Relaxed crystal structures

KLu2Au3 (P4/mmm), relaxed in r2SCAN:
{"group": "P4/mmm", "cell": {"a": 3.574, "c": 11.413}, "sites": [["K", "1d", 0.5, 0.5, 0.5], ["Lu", "2h", 0.5, 0.5, 0.1526], ["Au", "1a", 0, 0, 0], ["Au", "2g", 0, 0, 0.278]]}

NaLu2Au3 (P4/mmm), relaxed in r2SCAN:
{"group": "P4/mmm", "cell": {"a": 3.509, "c": 10.657}, "sites": [["Na", "1d", 0.5, 0.5, 0.5], ["Lu", "2h", 0.5, 0.5, 0.1658], ["Au", "1a", 0, 0, 0], ["Au", "2g", 0, 0, 0.3096]]}

LuAu (Cmcm), relaxed in r2SCAN:
{"group": "Cmcm", "cell": {"a": 3.613, "b": 10.732, "c": 4.584}, "sites": [["Lu", "4c", 0, 0.1398, 0.25], ["Au", "4c", 0, 0.4114, 0.25]]}

LuAuIn (P-6m2), relaxed in r2SCAN:
{"group": "P-6m2", "cell": {"a": 4.678, "c": 7.022}, "sites": [["Lu", "1a", 0, 0, 0], ["Lu", "1b", 0, 0, 0.5], ["Au", "2h", "1/3", "2/3", 0.2776], ["In", "2i", "2/3", "1/3", 0.224]]}

LuAu4 (I4/m), relaxed in r2SCAN:
{"group": "I4/m", "cell": {"a": 6.708, "c": 4.12}, "sites": [["Lu", "2a", 0, 0, 0], ["Au", "8h", 0.1999, 0.3983, 0]]}
